Relaxed structures: P63/mmc WSe2(0001) on Pca21 Bi2MoO6(100)

10 cells of WSe2(0001) on 1 of Bi2MoO6(100), with [1-100] along [001]; the film is strained by −1.9% and −4.2% in the plane and +1.9% along its normal. The learned potential PET-MAD placed the film on the substrate, for up to three pairs of terminations. DFT then relaxed up to 6 Å on each side of the interface, with the rest of the substrate held and the rest of the film rigid, and the same atoms of each slab alone.

The interface (28 Bi, 14 Mo, 84 O, 80 Se and 40 W atoms), relaxed in r2SCAN+rVV10:
246
Lattice="5.4732 0 0 0 16.1837 0 0 0 60.48" pbc="T T F"
O 1.388 3.936 7.659
O 3.586 8.004 7.741
O 0.902 16.088 7.772
O 3.848 11.896 8.123
O 0.733 13.334 8.076
O 3.807 5.182 8.354
Bi 5.079 6.893 8.568
Bi 2.241 14.816 8.639
Mo 2.512 4.048 8.939
Mo 5.298 12.094 9.026
Bi 0.128 1.257 9.23
Bi 2.868 9.384 9.235
O 0.443 10.417 9.202
O 2.944 2.339 9.276
O 1.526 4.748 10.259
O 4.346 7.994 10.32
O 1.915 12.646 10.277
O 1.549 16.076 10.341
O 1.623 8.059 10.44
O 4.31 16.15 10.396
O 4.697 12.695 10.602
O 4.221 4.329 10.817
O 0.606 2.365 11.318
O 3.387 10.49 11.314
Bi 2.805 1.182 11.658
Bi 0.122 9.237 11.697
Mo 2.813 12.214 11.727
Mo 0.114 4.093 11.855
Bi 2.712 6.739 11.897
Bi 5.445 14.879 11.927
O 0.562 5.871 12.273
O 3.238 13.934 12.269
O 1.498 11.825 12.845
O 2.051 3.772 12.933
O 1.563 0.031 13.097
O 4.346 8.113 13.099
O 4.282 0.02 13.219
O 1.613 8.12 13.207
O 4.769 3.781 13.407
O 4.203 11.854 13.504
O 3.339 5.826 14.234
O 0.512 13.889 14.165
Bi 0.076 6.828 14.441
Bi 2.755 14.916 14.423
Mo 2.839 4.055 14.489
Bi 2.813 9.356 14.632
Mo 0.102 12.129 14.584
Bi 0.018 1.268 14.65
O 0.602 10.358 14.839
O 3.249 2.294 14.909
O 1.467 4.33 15.57
O 2.032 12.403 15.666
O 1.613 8.064 15.944
O 4.35 8.064 15.866
O 1.545 16.163 15.854
O 4.282 16.163 15.956
O 4.769 12.403 16.144
O 4.203 4.33 16.241
O 0.512 2.294 16.902
O 3.339 10.358 16.971
Bi 2.755 1.268 17.16
Bi 0.076 9.356 17.178
Mo 2.839 12.129 17.226
Mo 0.102 4.055 17.321
Bi 2.813 6.828 17.369
Bi 0.018 14.916 17.387
O 0.602 5.826 17.576
O 3.249 13.889 17.646
O 1.467 11.854 18.307
O 2.032 3.781 18.404
O 1.545 0.02 18.592
O 4.35 8.12 18.603
O 4.282 0.02 18.693
O 1.613 8.12 18.682
O 4.769 3.781 18.881
O 4.203 11.854 18.978
O 0.512 13.889 19.639
O 3.339 5.826 19.709
Bi 0.076 6.828 19.916
Bi 2.755 14.916 19.897
Mo 2.839 4.055 19.963
Bi 0.018 1.268 20.125
Bi 2.813 9.356 20.106
Mo 0.102 12.129 20.058
O 0.602 10.358 20.313
O 3.249 2.294 20.383
O 1.467 4.33 21.044
O 2.032 12.403 21.141
O 4.332 8.035 21.362
O 1.604 8.069 21.441
O 1.537 16.142 21.357
O 4.291 16.16 21.447
O 4.779 12.408 21.608
O 4.224 4.356 21.69
O 0.491 2.263 22.312
O 3.283 10.303 22.287
Bi 2.701 1.3 22.64
Bi 5.443 9.407 22.668
Mo 2.852 12.077 22.691
Mo 0.082 4.006 22.803
Bi 2.824 6.931 22.848
Bi 0.057 15.006 22.883
O 0.645 5.761 23.148
O 3.344 13.814 23.235
O 1.503 11.847 23.757
O 1.988 3.581 23.913
O 4.332 8.117 24.135
O 1.558 0.042 24.169
O 4.266 0.1 24.197
O 1.588 8.183 24.218
O 4.304 11.441 24.24
O 4.688 3.697 24.287
O 0.247 13.858 25.238
Bi 0.096 6.769 25.285
Bi 2.836 14.881 25.304
Mo 2.588 4.075 25.525
O 3.164 5.778 25.459
Mo 5.261 12.157 25.568
Bi 5.024 1.275 25.948
Bi 2.297 9.276 26.019
O 1.028 11.015 26.249
O 3.468 2.725 26.367
O 1.139 4.2 26.439
O 0.745 8.196 26.75
O 4.063 12.331 26.778
O 3.726 16.139 26.78
Se 4.754 1.382 29.374
Se 2.006 2.993 29.362
Se 4.742 4.622 29.354
Se 2.008 6.234 29.358
Se 4.733 7.851 29.378
Se 2.02 9.476 29.395
Se 4.752 11.075 29.39
Se 2.01 12.706 29.37
Se 4.748 14.316 29.363
Se 2 15.937 29.364
W 1.112 1.379 31.072
W 3.841 3.003 31.062
W 1.104 4.614 31.061
W 3.837 6.23 31.073
W 1.102 7.844 31.069
W 3.85 9.466 31.094
W 1.108 11.094 31.086
W 3.845 12.705 31.074
W 1.104 14.324 31.076
W 3.841 15.938 31.058
Se 4.743 1.378 32.763
Se 2.01 3 32.769
Se 4.746 4.611 32.769
Se 2.004 6.227 32.772
Se 4.748 7.84 32.783
Se 2.005 9.463 32.783
Se 4.748 11.093 32.789
Se 2.013 12.713 32.782
Se 4.743 14.331 32.774
Se 2.013 15.945 32.771
Se 2.852 1.386 36.205
Se 0.116 3.004 36.205
Se 2.852 4.622 36.205
Se 0.116 6.241 36.205
Se 2.852 7.859 36.205
Se 0.116 9.478 36.205
Se 2.852 11.096 36.205
Se 0.116 12.714 36.205
Se 2.852 14.333 36.205
Se 0.116 15.951 36.205
W 1.017 1.386 37.908
W 3.754 3.005 37.908
W 1.017 4.623 37.908
W 3.754 6.242 37.908
W 1.017 7.86 37.908
W 3.754 9.478 37.908
W 1.017 11.097 37.908
W 3.754 12.715 37.908
W 1.017 14.333 37.908
W 3.754 15.952 37.908
Se 2.852 1.387 39.611
Se 0.115 3.005 39.611
Se 2.852 4.623 39.611
Se 0.115 6.242 39.611
Se 2.852 7.86 39.611
Se 0.115 9.479 39.611
Se 2.852 11.097 39.611
Se 0.115 12.715 39.611
Se 2.852 14.334 39.611
Se 0.115 15.952 39.611
Se 1.015 1.386 42.874
Se 3.752 3.004 42.874
Se 1.015 4.623 42.874
Se 3.752 6.241 42.874
Se 1.015 7.859 42.874
Se 3.752 9.478 42.874
Se 1.015 11.096 42.874
Se 3.752 12.714 42.874
Se 1.015 14.333 42.874
Se 3.752 15.951 42.874
W 2.85 1.385 44.577
W 0.113 3.004 44.577
W 2.85 4.622 44.577
W 0.113 6.241 44.577
W 2.85 7.859 44.577
W 0.113 9.477 44.577
W 2.85 11.096 44.577
W 0.113 12.714 44.577
W 2.85 14.332 44.577
W 0.113 15.951 44.577
Se 1.017 1.385 46.28
Se 3.754 3.004 46.28
Se 1.017 4.622 46.28
Se 3.754 6.241 46.28
Se 1.017 7.859 46.28
Se 3.754 9.477 46.28
Se 1.017 11.096 46.28
Se 3.754 12.714 46.28
Se 1.017 14.332 46.28
Se 3.754 15.951 46.28
Se 2.856 1.375 49.618
Se 0.12 2.993 49.618
Se 2.856 4.611 49.618
Se 0.12 6.23 49.618
Se 2.856 7.848 49.618
Se 0.12 9.466 49.618
Se 2.856 11.085 49.618
Se 0.12 12.703 49.618
Se 2.856 14.322 49.618
Se 0.12 15.94 49.618
W 1.021 1.376 51.317
W 3.758 2.995 51.317
W 1.021 4.613 51.317
W 3.758 6.231 51.317
W 1.021 7.85 51.317
W 3.758 9.468 51.317
W 1.021 11.086 51.317
W 3.758 12.705 51.317
W 1.021 14.323 51.317
W 3.758 15.941 51.317
Se 2.857 1.376 53.022
Se 0.12 2.995 53.022
Se 2.857 4.613 53.022
Se 0.12 6.231 53.022
Se 2.857 7.85 53.022
Se 0.12 9.468 53.022
Se 2.857 11.086 53.022
Se 0.12 12.705 53.022
Se 2.857 14.323 53.022
Se 0.12 15.941 53.022

The strained slab of P63/mmc WSe2(0001) alone (80 Se and 40 W atoms), relaxed in r2SCAN+rVV10:
120
Lattice="5.4732 0 0 0 16.1837 0 0 0 38.4" pbc="T T F"
Se 4.731 1.426 7.408
Se 1.995 3.045 7.408
Se 4.731 4.663 7.408
Se 1.995 6.281 7.408
Se 4.731 7.9 7.408
Se 1.995 9.518 7.408
Se 4.731 11.136 7.408
Se 1.995 12.755 7.408
Se 4.731 14.373 7.408
Se 1.995 15.992 7.408
W 1.092 1.426 9.109
W 3.829 3.045 9.109
W 1.092 4.663 9.109
W 3.829 6.281 9.109
W 1.092 7.9 9.109
W 3.829 9.518 9.109
W 1.092 11.136 9.109
W 3.829 12.755 9.109
W 1.092 14.373 9.109
W 3.829 15.992 9.109
Se 4.732 1.426 10.81
Se 1.995 3.045 10.81
Se 4.732 4.663 10.81
Se 1.995 6.281 10.81
Se 4.732 7.9 10.81
Se 1.995 9.518 10.81
Se 4.731 11.137 10.81
Se 1.995 12.755 10.81
Se 4.732 14.373 10.81
Se 1.995 15.992 10.81
Se 2.862 1.426 14.113
Se 0.126 3.044 14.113
Se 2.862 4.663 14.113
Se 0.126 6.281 14.113
Se 2.862 7.899 14.113
Se 0.126 9.518 14.113
Se 2.862 11.136 14.113
Se 0.126 12.755 14.113
Se 2.862 14.373 14.113
Se 0.126 15.991 14.113
W 1.027 1.427 15.816
W 3.764 3.045 15.816
W 1.027 4.663 15.816
W 3.764 6.282 15.816
W 1.027 7.9 15.816
W 3.764 9.518 15.816
W 1.027 11.137 15.816
W 3.764 12.755 15.816
W 1.027 14.373 15.816
W 3.764 15.992 15.816
Se 2.862 1.427 17.519
Se 0.125 3.045 17.519
Se 2.862 4.664 17.519
Se 0.125 6.282 17.519
Se 2.862 7.9 17.519
Se 0.125 9.519 17.519
Se 2.862 11.137 17.519
Se 0.125 12.755 17.519
Se 2.862 14.374 17.519
Se 0.125 15.992 17.519
Se 1.025 1.426 20.783
Se 3.762 3.044 20.783
Se 1.025 4.663 20.783
Se 3.762 6.281 20.783
Se 1.025 7.899 20.783
Se 3.762 9.518 20.783
Se 1.025 11.136 20.783
Se 3.762 12.755 20.783
Se 1.025 14.373 20.783
Se 3.762 15.991 20.783
W 2.86 1.426 22.485
W 0.123 3.044 22.485
W 2.86 4.662 22.485
W 0.123 6.281 22.485
W 2.86 7.899 22.485
W 0.123 9.517 22.485
W 2.86 11.136 22.485
W 0.123 12.754 22.485
W 2.86 14.373 22.485
W 0.123 15.991 22.485
Se 1.027 1.426 24.188
Se 3.764 3.044 24.188
Se 1.027 4.662 24.188
Se 3.764 6.281 24.188
Se 1.027 7.899 24.188
Se 3.764 9.517 24.188
Se 1.027 11.136 24.188
Se 3.764 12.754 24.188
Se 1.027 14.373 24.188
Se 3.764 15.991 24.188
Se 2.866 1.415 27.526
Se 0.13 3.033 27.526
Se 2.866 4.652 27.526
Se 0.13 6.27 27.526
Se 2.866 7.888 27.526
Se 0.13 9.507 27.526
Se 2.866 11.125 27.526
Se 0.13 12.743 27.526
Se 2.866 14.362 27.526
Se 0.13 15.98 27.526
W 1.031 1.416 29.226
W 3.768 3.035 29.226
W 1.031 4.653 29.226
W 3.768 6.271 29.226
W 1.031 7.89 29.226
W 3.768 9.508 29.226
W 1.031 11.127 29.226
W 3.768 12.745 29.226
W 1.031 14.363 29.226
W 3.768 15.982 29.226
Se 2.867 1.416 30.931
Se 0.13 3.035 30.931
Se 2.867 4.653 30.931
Se 0.13 6.271 30.931
Se 2.867 7.89 30.931
Se 0.13 9.508 30.931
Se 2.867 11.127 30.931
Se 0.13 12.745 30.931
Se 2.867 14.363 30.931
Se 0.13 15.982 30.931

The interface (28 Bi, 14 Mo, 84 O, 80 Se and 40 W atoms), relaxed in r2SCAN+rVV10:
246
Lattice="5.4732 0 0 0 16.1837 0 0 0 60.48" pbc="T T F"
O 0.641 2.631 6.863
O 3.973 4.407 6.909
Bi 2.608 1.427 7.799
Mo 5.419 3.985 7.761
O 0.845 5.534 7.955
Bi 2.945 6.802 7.993
O 1.353 0.148 8.868
O 2.049 3.17 9.008
O 3.936 0.397 9.135
O 1.659 8 9.146
O 4.317 8.051 9.07
O 4.774 3.413 9.352
O 4.006 11.87 9.517
O 3.322 5.587 9.727
O 0.697 13.583 9.66
Bi 2.605 14.966 10.131
Bi 0.158 6.933 10.347
Bi 5.423 1.206 10.485
Mo 2.899 3.902 10.467
Bi 2.876 9.364 10.468
Mo 5.433 12.153 10.453
O 0.657 10.473 10.611
O 3.328 2.275 11.098
O 1.552 4.372 11.474
O 2 12.529 11.624
O 1.579 16.036 11.695
O 1.621 8.087 11.838
O 4.366 8.083 11.779
O 4.278 16.048 11.84
O 4.264 4.445 12.077
O 4.766 12.605 12.054
O 0.501 2.339 12.791
O 3.389 10.415 12.775
Bi 2.804 1.132 13.084
Bi 0.058 9.381 13.097
Mo 2.824 12.169 13.115
Mo 0.102 4.055 13.243
Bi 2.813 6.828 13.29
Bi 0.018 14.916 13.309
O 0.602 5.826 13.498
O 3.249 13.889 13.567
O 1.467 11.854 14.228
O 2.032 3.781 14.325
O 1.545 0.02 14.513
O 4.35 8.12 14.524
O 4.282 0.02 14.614
O 1.613 8.12 14.603
O 4.769 3.781 14.803
O 4.203 11.854 14.899
O 3.339 5.826 15.63
O 0.512 13.889 15.56
Bi 0.076 6.828 15.837
Bi 2.755 14.916 15.819
Mo 2.839 4.055 15.885
Bi 0.018 1.268 16.046
Bi 2.813 9.356 16.027
Mo 0.102 12.129 15.98
O 0.602 10.358 16.235
O 3.249 2.294 16.304
O 1.467 4.33 16.965
O 2.032 12.403 17.062
O 1.613 8.064 17.34
O 4.35 8.064 17.262
O 1.545 16.163 17.25
O 4.282 16.163 17.352
O 4.769 12.403 17.54
O 4.203 4.33 17.637
O 0.512 2.294 18.298
O 3.339 10.358 18.367
Bi 2.755 1.268 18.556
Bi 0.076 9.356 18.574
Mo 2.839 12.129 18.622
Mo 0.102 4.055 18.717
Bi 2.813 6.828 18.765
Bi 0.018 14.916 18.783
O 0.602 5.826 18.972
O 3.249 13.889 19.042
O 1.467 11.854 19.703
O 2.032 3.781 19.799
O 1.545 0.02 19.988
O 4.35 8.12 19.999
O 4.282 0.02 20.089
O 1.613 8.12 20.078
O 4.769 3.781 20.277
O 4.203 11.854 20.374
O 0.512 13.889 21.035
O 3.339 5.826 21.104
Bi 0.033 6.847 21.312
Bi 2.709 14.789 21.292
Mo 2.82 4.058 21.366
Bi 0.059 1.094 21.503
Bi 2.767 9.38 21.5
Mo 0.086 12.15 21.489
O 3.206 2.337 21.809
O 0.646 10.4 21.792
O 1.478 4.457 22.487
O 2.01 12.578 22.571
O 1.621 8.107 22.841
O 4.34 8.097 22.79
O 1.532 15.985 22.769
O 4.305 15.991 22.898
O 4.722 12.489 22.971
O 4.249 4.361 23.131
O 0.581 2.269 23.501
Bi 2.686 1.162 24.082
Mo 0.146 3.899 24.115
O 3.364 10.476 24.077
Bi 0.129 9.347 24.171
Mo 2.67 12.145 24.198
Bi 2.879 6.949 24.262
Bi 5.361 14.946 24.454
O 0.541 5.603 24.844
O 3.444 13.563 24.965
O 2.109 3.503 25.079
O 1.235 11.898 25.13
O 1.195 0.391 25.47
O 4.369 8.011 25.494
O 1.555 8.05 25.543
O 4.812 3.191 25.599
O 4.086 0.095 25.705
Bi 0.183 6.781 26.616
Mo 2.69 3.946 26.718
O 3.599 5.499 26.682
Bi 5.311 1.363 26.805
O 3.256 2.475 27.539
O 1.2 4.331 27.522
Se 4.001 0.985 30.137
Se 1.264 2.605 30.139
Se 4.005 4.224 30.136
Se 1.265 5.84 30.145
Se 3.999 7.445 30.112
Se 1.259 9.064 30.093
Se 3.995 10.689 30.081
Se 1.258 12.315 30.08
Se 3.996 13.938 30.09
Se 1.262 15.561 30.104
W 0.363 0.979 31.832
W 3.098 2.603 31.833
W 0.361 4.221 31.839
W 3.1 5.843 31.835
W 0.358 7.465 31.822
W 3.094 9.078 31.797
W 0.356 10.694 31.785
W 3.093 12.311 31.784
W 0.357 13.929 31.794
W 3.094 15.541 31.814
Se 3.996 0.971 33.527
Se 1.264 2.597 33.538
Se 3.999 4.222 33.539
Se 1.261 5.851 33.534
Se 3.997 7.476 33.522
Se 1.264 9.093 33.505
Se 3.999 10.7 33.491
Se 1.262 12.308 33.49
Se 3.999 13.916 33.501
Se 1.261 15.53 33.517
Se 0.357 0.966 36.762
Se 3.094 2.584 36.762
Se 0.357 4.202 36.762
Se 3.094 5.821 36.762
Se 0.357 7.439 36.762
Se 3.094 9.058 36.762
Se 0.357 10.676 36.762
Se 3.094 12.294 36.762
Se 0.357 13.913 36.762
Se 3.094 15.531 36.762
W 3.995 0.966 38.465
W 1.259 2.585 38.465
W 3.995 4.203 38.465
W 1.259 5.822 38.465
W 3.995 7.44 38.465
W 1.259 9.058 38.465
W 3.995 10.677 38.465
W 1.259 12.295 38.465
W 3.995 13.913 38.465
W 1.259 15.532 38.465
Se 0.356 0.967 40.168
Se 3.093 2.585 40.168
Se 0.356 4.204 40.168
Se 3.093 5.822 40.168
Se 0.356 7.44 40.168
Se 3.093 9.059 40.168
Se 0.356 10.677 40.168
Se 3.093 12.295 40.168
Se 0.356 13.914 40.168
Se 3.093 15.532 40.168
Se 3.993 0.966 43.431
Se 1.257 2.584 43.431
Se 3.993 4.203 43.431
Se 1.257 5.821 43.431
Se 3.993 7.439 43.431
Se 1.257 9.058 43.431
Se 3.993 10.676 43.431
Se 1.257 12.294 43.431
Se 3.993 13.913 43.431
Se 1.257 15.531 43.431
W 0.355 0.966 45.134
W 3.091 2.584 45.134
W 0.355 4.202 45.134
W 3.091 5.821 45.134
W 0.355 7.439 45.134
W 3.091 9.057 45.134
W 0.355 10.676 45.134
W 3.091 12.294 45.134
W 0.355 13.912 45.134
W 3.091 15.531 45.134
Se 3.995 0.966 46.837
Se 1.259 2.584 46.837
Se 3.995 4.202 46.837
Se 1.259 5.821 46.837
Se 3.995 7.439 46.837
Se 1.259 9.057 46.837
Se 3.995 10.676 46.837
Se 1.259 12.294 46.837
Se 3.995 13.912 46.837
Se 1.259 15.531 46.837
Se 0.361 0.955 50.175
Se 3.098 2.573 50.175
Se 0.361 4.191 50.175
Se 3.098 5.81 50.175
Se 0.361 7.428 50.175
Se 3.098 9.046 50.175
Se 0.361 10.665 50.175
Se 3.098 12.283 50.175
Se 0.361 13.902 50.175
Se 3.098 15.52 50.175
W 3.999 0.956 51.874
W 1.262 2.575 51.874
W 3.999 4.193 51.874
W 1.262 5.811 51.874
W 3.999 7.43 51.874
W 1.262 9.048 51.874
W 3.999 10.666 51.874
W 1.262 12.285 51.874
W 3.999 13.903 51.874
W 1.262 15.521 51.874
Se 0.362 0.956 53.58
Se 3.098 2.575 53.58
Se 0.362 4.193 53.58
Se 3.098 5.811 53.58
Se 0.362 7.43 53.58
Se 3.098 9.048 53.58
Se 0.362 10.666 53.58
Se 3.098 12.285 53.58
Se 0.362 13.903 53.58
Se 3.098 15.521 53.58
